Relaxed structures: P6/mmm AlB2(10-12) on Fdd2 Sr3P4(010)

5 cells of AlB2(10-12) on 2 of Sr3P4(010), with [10-1-1] along [001]; the film is strained by −4.5% and −4.6% in the plane and +4.5% along its normal. The learned potential PET-MAD placed the film on the substrate, for up to three pairs of terminations. DFT then relaxed up to 6 Å on each side of the interface, with the rest of the substrate held and the rest of the film rigid, and the same atoms of each slab alone.

The interface (40 Al, 80 B, 48 P and 36 Sr atoms), relaxed in r2SCAN+rVV10:
204
Lattice="5.837 0 0 0 14.2711 0 0 0 50.4" pbc="T T F"
P 2.808 1.28 6.728
P 5.727 8.416 6.728
Sr 5.723 0.204 6.75
Sr 2.804 7.339 6.75
P 1.488 4.746 7.941
P 4.407 11.881 7.941
P 1.476 2.476 8.04
P 4.395 9.612 8.04
Sr 4.351 3.476 8.228
Sr 1.432 10.611 8.228
P 2.854 5.839 9.379
P 5.773 12.974 9.379
Sr 5.805 7.068 9.489
Sr 2.886 14.204 9.489
Sr 1.475 3.547 10.973
Sr 4.394 10.682 10.973
P 4.332 2.248 11.076
P 1.413 9.384 11.076
Sr 5.815 0 12.409
P 2.909 1.151 12.389
P 5.828 5.984 12.428
Sr 2.897 7.136 12.409
P 5.828 8.287 12.389
P 2.909 13.12 12.428
P 1.404 4.876 13.745
P 4.322 12.012 13.745
Sr 4.386 3.6 13.827
Sr 1.467 10.736 13.827
Sr 2.927 0.033 15.33
Sr 0.008 7.168 15.33
P 5.782 1.308 15.412
P 2.863 8.444 15.412
P 4.368 2.417 16.728
Sr 1.438 3.568 16.748
P 1.45 9.552 16.728
Sr 4.356 10.703 16.748
P 4.368 4.719 16.767
P 1.45 11.854 16.767
P 5.782 5.827 18.084
P 2.863 12.963 18.084
Sr 2.927 7.103 18.166
Sr 0.008 14.238 18.166
Sr 4.386 3.535 19.669
Sr 1.467 10.671 19.669
P 1.404 2.259 19.751
P 4.322 9.395 19.751
Sr 2.897 0 21.087
P 5.828 1.151 21.067
P 2.909 5.984 21.106
Sr 5.815 7.136 21.087
P 2.909 8.287 21.067
P 5.828 13.12 21.106
P 4.322 4.876 22.423
P 1.404 12.012 22.423
Sr 1.467 3.6 22.505
Sr 4.386 10.736 22.505
Sr 0.008 0.033 24.008
Sr 2.927 7.168 24.008
P 2.863 1.308 24.09
P 5.782 8.444 24.09
P 1.45 2.417 25.406
Sr 4.356 3.568 25.426
P 1.45 4.719 25.445
P 4.368 9.552 25.406
Sr 1.438 10.703 25.426
P 4.368 11.854 25.445
P 2.853 5.822 26.769
P 5.786 12.934 26.787
Sr 2.886 14.222 26.788
Sr 0.039 7.129 26.902
P 4.23 2.269 28.314
Sr 1.298 3.619 28.279
Sr 4.552 10.647 28.367
P 1.637 9.301 28.557
P 2.736 1.317 29.647
P 2.695 13.439 29.645
P 5.751 6.116 29.806
P 0.182 8.316 29.911
Sr 5.591 0.086 30.005
Sr 3.897 3.772 30.878
Sr 3.088 7.453 30.983
Sr 1.877 11.072 31.025
P 1.055 4.825 31.398
P 4.827 11.557 31.481
B 5.476 1.663 32.812
B 5.423 13.052 32.768
B 5.501 4.589 32.856
B 5.435 7.454 32.932
B 5.478 10.316 32.898
B 4.669 0.265 33.122
Al 1.175 0.191 33.247
B 4.669 8.861 33.233
B 4.827 3.128 33.291
B 4.72 6.004 33.269
Al 1.21 2.992 33.356
B 4.578 11.692 33.382
Al 1.133 6.105 33.532
Al 1.063 8.861 33.534
Al 0.978 11.716 33.905
B 3.201 0.282 34.131
B 3.169 8.874 34.129
B 3.259 3.151 34.155
B 3.234 6 34.204
B 3.148 11.707 34.291
B 2.53 1.722 34.693
B 2.505 4.573 34.689
B 2.512 7.432 34.731
B 2.478 13.16 34.748
B 2.484 10.266 34.788
Al 4.785 1.677 34.932
Al 4.778 4.572 35.013
Al 4.721 7.453 35.03
Al 4.686 10.248 35.048
Al 4.7 13.182 35.002
B 1.075 1.731 35.666
B 1.081 4.578 35.695
B 1.065 7.433 35.682
B 1.051 10.275 35.719
B 1.046 13.161 35.693
B 0.301 0.315 36.135
B 0.332 3.152 36.154
B 0.333 6.006 36.157
B 0.301 8.855 36.159
B 0.31 11.72 36.158
Al 2.556 0.315 36.499
Al 2.571 3.146 36.487
Al 2.567 6.005 36.519
Al 2.544 8.852 36.553
Al 2.564 11.718 36.559
B 4.719 0.308 37.094
B 4.727 3.153 37.084
B 4.727 6.006 37.088
B 4.716 8.856 37.091
B 4.724 11.717 37.104
B 3.984 1.73 37.559
B 3.99 4.579 37.561
B 3.987 7.429 37.566
B 3.996 10.289 37.575
B 3.99 13.147 37.563
Al 0.353 1.729 38.034
Al 0.353 4.584 38.034
Al 0.353 7.438 38.034
Al 0.353 10.292 38.034
Al 0.353 13.146 38.034
B 2.579 1.726 38.509
B 2.579 4.58 38.509
B 2.579 7.434 38.509
B 2.579 10.288 38.509
B 2.579 13.143 38.509
B 1.846 0.299 38.998
B 1.846 3.153 38.998
B 1.846 6.008 38.998
B 1.846 8.862 38.998
B 1.846 11.716 38.998
Al 4.041 0.301 39.457
Al 4.041 3.155 39.457
Al 4.041 6.009 39.457
Al 4.041 8.863 39.457
Al 4.041 11.718 39.457
B 0.404 0.298 39.898
B 0.404 3.152 39.898
B 0.404 6.007 39.898
B 0.404 8.861 39.898
B 0.404 11.715 39.898
B 5.508 1.726 40.371
B 5.508 4.58 40.371
B 5.508 7.434 40.371
B 5.508 10.288 40.371
B 5.508 13.143 40.371
Al 1.877 1.729 40.912
Al 1.877 4.583 40.912
Al 1.877 7.437 40.912
Al 1.877 10.292 40.912
Al 1.877 13.146 40.912
B 4.109 1.725 41.334
B 4.109 4.579 41.334
B 4.109 7.433 41.334
B 4.109 10.288 41.334
B 4.109 13.142 41.334
B 3.437 0.299 41.891
B 3.437 3.153 41.891
B 3.437 6.008 41.891
B 3.437 8.862 41.891
B 3.437 11.716 41.891
Al 5.559 0.306 42.512
Al 5.559 3.16 42.512
Al 5.559 6.014 42.512
Al 5.559 8.869 42.512
Al 5.559 11.723 42.512
B 1.927 0.299 42.747
B 1.927 3.153 42.747
B 1.927 6.008 42.747
B 1.927 8.862 42.747
B 1.927 11.716 42.747
B 1.184 1.728 43.091
B 1.184 4.582 43.091
B 1.184 7.436 43.091
B 1.184 10.29 43.091
B 1.184 13.144 43.091
Al 3.392 1.736 43.857
Al 3.392 4.59 43.857
Al 3.392 7.444 43.857
Al 3.392 10.298 43.857
Al 3.392 13.152 43.857

The strained slab of P6/mmm AlB2(10-12) alone (40 Al and 80 B atoms), relaxed in r2SCAN+rVV10:
120
Lattice="5.837 0 0 0 14.2711 0 0 0 24" pbc="T T F"
B 5.569 1.758 6.503
B 5.569 4.612 6.503
B 5.569 7.467 6.503
B 5.569 10.321 6.503
B 5.569 13.175 6.503
Al 1.263 0.331 6.834
Al 1.264 3.185 6.832
Al 1.263 6.04 6.833
Al 1.263 8.894 6.834
Al 1.263 11.748 6.832
B 4.836 0.331 6.867
B 4.836 3.185 6.866
B 4.836 6.04 6.866
B 4.836 8.894 6.866
B 4.836 11.748 6.866
B 3.303 0.331 7.798
B 3.303 3.185 7.797
B 3.303 6.04 7.797
B 3.303 8.894 7.798
B 3.303 11.748 7.797
B 2.572 1.758 8.302
B 2.572 4.613 8.302
B 2.572 7.467 8.303
B 2.572 10.321 8.303
B 2.572 13.175 8.303
Al 4.84 1.758 8.597
Al 4.84 4.612 8.597
Al 4.84 7.467 8.597
Al 4.84 10.321 8.597
Al 4.84 13.175 8.597
B 1.134 1.758 9.294
B 1.134 4.612 9.294
B 1.134 7.467 9.294
B 1.134 10.321 9.294
B 1.134 13.175 9.294
B 0.398 0.331 9.775
B 0.398 3.185 9.775
B 0.398 6.04 9.775
B 0.398 8.894 9.775
B 0.398 11.748 9.775
Al 2.628 0.331 10.085
Al 2.628 3.185 10.085
Al 2.628 6.04 10.085
Al 2.628 8.894 10.085
Al 2.628 11.748 10.085
B 4.793 0.331 10.695
B 4.792 3.185 10.695
B 4.793 6.039 10.695
B 4.793 8.894 10.695
B 4.793 11.748 10.695
B 4.051 1.758 11.154
B 4.051 4.612 11.154
B 4.051 7.466 11.154
B 4.051 10.32 11.154
B 4.051 13.175 11.154
Al 0.419 1.76 11.633
Al 0.419 4.614 11.633
Al 0.419 7.468 11.633
Al 0.419 10.322 11.633
Al 0.419 13.177 11.633
B 2.644 1.756 12.108
B 2.644 4.61 12.108
B 2.644 7.464 12.108
B 2.644 10.319 12.108
B 2.644 13.173 12.108
B 1.912 0.329 12.598
B 1.912 3.184 12.598
B 1.912 6.038 12.598
B 1.912 8.892 12.598
B 1.912 11.746 12.598
Al 4.107 0.331 13.056
Al 4.107 3.185 13.056
Al 4.107 6.04 13.056
Al 4.107 8.894 13.056
Al 4.107 11.748 13.056
B 0.47 0.328 13.498
B 0.47 3.183 13.498
B 0.47 6.037 13.498
B 0.47 8.891 13.498
B 0.47 11.745 13.498
B 5.574 1.756 13.97
B 5.574 4.61 13.97
B 5.574 7.464 13.97
B 5.574 10.319 13.97
B 5.574 13.173 13.97
Al 1.942 1.759 14.511
Al 1.942 4.614 14.511
Al 1.942 7.468 14.511
Al 1.942 10.322 14.511
Al 1.942 13.176 14.511
B 4.175 1.755 14.934
B 4.175 4.609 14.934
B 4.175 7.464 14.934
B 4.175 10.318 14.934
B 4.175 13.172 14.934
B 3.502 0.329 15.49
B 3.502 3.184 15.49
B 3.502 6.038 15.49
B 3.502 8.892 15.49
B 3.502 11.746 15.49
Al 5.625 0.336 16.112
Al 5.625 3.191 16.112
Al 5.625 6.045 16.112
Al 5.625 8.899 16.112
Al 5.625 11.753 16.112
B 1.992 0.33 16.346
B 1.992 3.184 16.346
B 1.992 6.038 16.346
B 1.992 8.892 16.346
B 1.992 11.746 16.346
B 1.25 1.758 16.69
B 1.25 4.612 16.69
B 1.25 7.466 16.69
B 1.25 10.321 16.69
B 1.25 13.175 16.69
Al 3.458 1.766 17.456
Al 3.458 4.62 17.456
Al 3.458 7.474 17.456
Al 3.458 10.329 17.456
Al 3.458 13.183 17.456

The interface (40 Al, 80 B, 48 P and 36 Sr atoms), relaxed in r2SCAN+rVV10:
204
Lattice="5.837 0 0 0 14.2711 0 0 0 50.4" pbc="T T F"
Sr 5.723 0.204 6.594
P 2.808 1.28 6.572
Sr 2.804 7.339 6.594
P 5.727 8.416 6.572
P 1.488 4.746 7.785
P 4.407 11.881 7.785
P 1.476 2.476 7.885
P 4.395 9.612 7.885
Sr 4.351 3.476 8.072
Sr 1.432 10.611 8.072
P 2.854 5.839 9.223
P 5.773 12.974 9.223
Sr 5.805 7.068 9.333
Sr 2.886 14.204 9.333
Sr 1.475 3.547 10.817
Sr 4.394 10.682 10.817
P 4.332 2.248 10.92
P 1.413 9.384 10.92
P 2.909 1.151 12.234
P 5.828 8.287 12.234
Sr 5.815 0 12.253
P 5.828 5.984 12.273
Sr 2.897 7.136 12.253
P 2.909 13.12 12.273
P 1.404 4.876 13.589
P 4.322 12.012 13.589
Sr 4.386 3.6 13.671
Sr 1.467 10.736 13.671
Sr 2.927 0.033 15.174
Sr 0.008 7.168 15.174
P 5.782 1.308 15.256
P 2.863 8.444 15.256
P 4.368 2.417 16.573
Sr 1.438 3.568 16.592
P 4.368 4.719 16.612
P 1.45 9.552 16.573
Sr 4.356 10.703 16.592
P 1.45 11.854 16.612
P 5.782 5.827 17.928
P 2.863 12.963 17.928
Sr 2.927 7.103 18.01
Sr 0.008 14.238 18.01
Sr 4.386 3.535 19.513
Sr 1.467 10.671 19.513
P 1.404 2.259 19.595
P 4.322 9.395 19.595
Sr 2.897 0 20.931
P 5.828 1.151 20.912
Sr 5.815 7.136 20.931
P 2.909 8.287 20.912
P 2.909 5.984 20.951
P 5.828 13.12 20.951
Sr 1.467 3.6 22.349
P 4.322 4.876 22.267
Sr 4.386 10.736 22.349
P 1.404 12.012 22.267
Sr 0.008 0.033 23.852
P 2.863 1.308 23.934
Sr 2.927 7.168 23.852
P 5.782 8.444 23.934
P 1.45 2.417 25.251
Sr 4.356 3.568 25.27
P 1.45 4.719 25.29
P 4.368 9.552 25.251
Sr 1.438 10.703 25.27
P 4.368 11.854 25.29
P 5.761 12.978 26.591
P 2.863 5.798 26.657
Sr 5.819 7.119 26.686
Sr 2.944 14.249 26.695
Sr 4.195 10.821 28.105
Sr 1.688 3.433 28.235
P 1.38 9.446 28.186
P 4.519 2.14 28.404
P 5.528 8.556 29.303
P 2.638 13.211 29.531
Sr 2.842 7.18 29.55
P 3.078 1.146 29.811
P 0.002 6.511 29.988
Sr 0.07 0.295 30.703
Sr 4.944 3.952 30.844
Sr 0.922 10.762 30.861
P 3.975 12.077 30.86
P 2.046 3.879 31.435
Al 3.024 1.871 32.28
Al 0.457 6.752 32.389
Al 3.149 13.553 32.661
Al 3.147 10.891 32.943
Al 2.921 8.145 32.982
Al 2.904 5.427 33.055
B 5.033 2.381 33.324
B 5.116 5.289 33.454
B 5.131 8.143 33.485
B 5.214 10.993 33.637
B 5.157 13.828 33.599
Al 0.838 3.782 33.668
B 4.395 3.85 33.84
Al 0.913 12.436 33.807
Al 0.86 1.005 33.911
B 4.382 0.963 33.905
B 4.467 6.724 33.977
B 4.493 9.565 34.002
Al 0.875 9.527 34.083
B 4.502 12.401 34.082
B 2.914 1.003 34.844
B 2.914 3.87 34.79
B 2.932 12.424 34.843
B 2.951 6.724 34.877
B 3.024 9.581 34.958
B 2.141 2.445 35.224
B 2.174 5.3 35.273
B 2.221 8.157 35.312
B 2.177 13.849 35.323
B 2.226 10.998 35.363
Al 4.454 2.454 35.614
Al 4.529 5.281 35.666
Al 4.524 8.101 35.731
Al 4.49 10.997 35.818
Al 4.451 13.878 35.752
B 0.757 2.438 36.255
B 0.787 5.292 36.287
B 0.8 8.16 36.291
B 0.801 11 36.345
B 0.773 13.85 36.322
B 0.038 1.017 36.76
B 0.041 3.863 36.757
B 0.071 6.72 36.784
B 0.079 9.573 36.821
B 0.061 12.429 36.808
Al 2.256 1.028 37.145
Al 2.264 3.869 37.105
Al 2.268 6.706 37.12
Al 2.275 9.566 37.197
Al 2.248 12.44 37.197
B 4.444 1.015 37.704
B 4.445 3.867 37.697
B 4.459 6.724 37.709
B 4.46 9.575 37.727
B 4.442 12.429 37.707
B 3.716 2.441 38.185
B 3.716 5.295 38.185
B 3.716 8.149 38.185
B 3.716 11.003 38.185
B 3.716 13.857 38.185
Al 0.105 2.443 38.662
Al 0.105 5.298 38.662
Al 0.105 8.152 38.662
Al 0.105 11.006 38.662
Al 0.105 13.86 38.662
B 2.292 2.44 39.108
B 2.292 5.295 39.108
B 2.292 8.149 39.108
B 2.292 11.003 39.108
B 2.292 13.857 39.108
B 1.576 1.014 39.61
B 1.576 3.868 39.61
B 1.576 6.722 39.61
B 1.576 9.576 39.61
B 1.576 12.431 39.61
Al 3.756 1.016 40.109
Al 3.756 3.87 40.109
Al 3.756 6.724 40.109
Al 3.756 9.578 40.109
Al 3.756 12.432 40.109
B 0.14 1.013 40.508
B 0.14 3.867 40.508
B 0.14 6.721 40.508
B 0.14 9.576 40.508
B 0.14 12.43 40.508
B 5.24 2.44 40.965
B 5.24 5.295 40.965
B 5.24 8.149 40.965
B 5.24 11.003 40.965
B 5.24 13.857 40.965
Al 1.626 2.442 41.591
Al 1.626 5.297 41.591
Al 1.626 8.151 41.591
Al 1.626 11.005 41.591
Al 1.626 13.859 41.591
B 3.829 2.44 41.941
B 3.829 5.294 41.941
B 3.829 8.148 41.941
B 3.829 11.002 41.941
B 3.829 13.856 41.941
B 3.159 1.014 42.517
B 3.159 3.868 42.517
B 3.159 6.723 42.517
B 3.159 9.577 42.517
B 3.159 12.431 42.517
Al 5.295 1.018 43.104
Al 5.295 3.872 43.104
Al 5.295 6.726 43.104
Al 5.295 9.58 43.104
Al 5.295 12.434 43.104
B 1.69 1.014 43.441
B 1.69 3.868 43.441
B 1.69 6.722 43.441
B 1.69 9.577 43.441
B 1.69 12.431 43.441
B 0.903 2.442 43.737
B 0.903 5.296 43.737
B 0.903 8.15 43.737
B 0.903 11.004 43.737
B 0.903 13.859 43.737

The strained slab of P6/mmm AlB2(10-12) alone (40 Al and 80 B atoms), relaxed in r2SCAN+rVV10:
120
Lattice="5.837 0 0 0 14.2711 0 0 0 25.6" pbc="T T F"
Al 3.294 2.62 7.438
Al 3.297 5.466 7.439
Al 3.302 8.325 7.428
Al 3.297 11.185 7.44
Al 3.293 14.03 7.439
B 5.362 2.616 8.207
B 5.365 5.471 8.207
B 5.359 8.325 8.204
B 5.364 11.179 8.207
B 5.362 14.034 8.207
Al 1.085 6.901 8.345
Al 1.085 9.749 8.341
Al 1.084 1.19 8.353
Al 1.081 4.043 8.365
Al 1.081 12.607 8.366
B 4.664 1.19 8.618
B 4.667 4.044 8.617
B 4.664 6.897 8.617
B 4.664 9.753 8.617
B 4.666 12.606 8.617
B 3.112 1.19 9.446
B 3.114 4.044 9.448
B 3.109 6.897 9.442
B 3.108 9.752 9.441
B 3.114 12.606 9.448
B 2.372 2.617 9.921
B 2.37 5.47 9.921
B 2.366 8.325 9.915
B 2.37 11.18 9.921
B 2.372 14.033 9.921
Al 4.659 2.617 10.377
Al 4.659 5.471 10.377
Al 4.657 8.325 10.373
Al 4.659 11.179 10.377
Al 4.659 14.033 10.377
B 0.974 2.618 10.923
B 0.974 5.471 10.925
B 0.973 8.325 10.922
B 0.974 11.18 10.925
B 0.974 14.033 10.923
B 0.25 1.19 11.417
B 0.249 4.044 11.419
B 0.249 6.898 11.418
B 0.249 9.752 11.417
B 0.249 12.607 11.419
Al 2.441 1.189 11.789
Al 2.441 4.044 11.795
Al 2.441 6.899 11.786
Al 2.441 9.751 11.786
Al 2.441 12.606 11.795
B 4.638 1.189 12.33
B 4.639 4.043 12.334
B 4.638 6.898 12.331
B 4.638 9.752 12.331
B 4.639 12.607 12.334
B 3.906 2.616 12.81
B 3.906 5.47 12.81
B 3.906 8.325 12.81
B 3.906 11.179 12.81
B 3.906 14.033 12.81
Al 0.295 2.619 13.287
Al 0.295 5.473 13.287
Al 0.295 8.327 13.287
Al 0.295 11.182 13.287
Al 0.295 14.036 13.287
B 2.482 2.616 13.733
B 2.482 5.47 13.733
B 2.482 8.325 13.733
B 2.482 11.179 13.733
B 2.482 14.033 13.733
B 1.766 1.189 14.236
B 1.766 4.044 14.236
B 1.766 6.898 14.236
B 1.766 9.752 14.236
B 1.766 12.606 14.236
Al 3.946 1.191 14.734
Al 3.946 4.045 14.734
Al 3.946 6.899 14.734
Al 3.946 9.754 14.734
Al 3.946 12.608 14.734
B 0.33 1.189 15.133
B 0.33 4.043 15.133
B 0.33 6.897 15.133
B 0.33 9.751 15.133
B 0.33 12.605 15.133
B 5.43 2.616 15.59
B 5.43 5.47 15.59
B 5.43 8.325 15.59
B 5.43 11.179 15.59
B 5.43 14.033 15.59
Al 1.816 2.618 16.216
Al 1.816 5.472 16.216
Al 1.816 8.326 16.216
Al 1.816 11.181 16.216
Al 1.816 14.035 16.216
B 4.019 2.615 16.566
B 4.019 5.469 16.566
B 4.019 8.324 16.566
B 4.019 11.178 16.566
B 4.019 14.032 16.566
B 3.349 1.19 17.142
B 3.349 4.044 17.142
B 3.349 6.898 17.142
B 3.349 9.752 17.142
B 3.349 12.607 17.142
Al 5.484 1.193 17.73
Al 5.484 4.047 17.73
Al 5.484 6.902 17.73
Al 5.484 9.756 17.73
Al 5.484 12.61 17.73
B 1.88 1.19 18.066
B 1.88 4.044 18.066
B 1.88 6.898 18.066
B 1.88 9.752 18.066
B 1.88 12.607 18.066
B 1.093 2.617 18.362
B 1.093 5.472 18.362
B 1.093 8.326 18.362
B 1.093 11.18 18.362
B 1.093 14.034 18.362
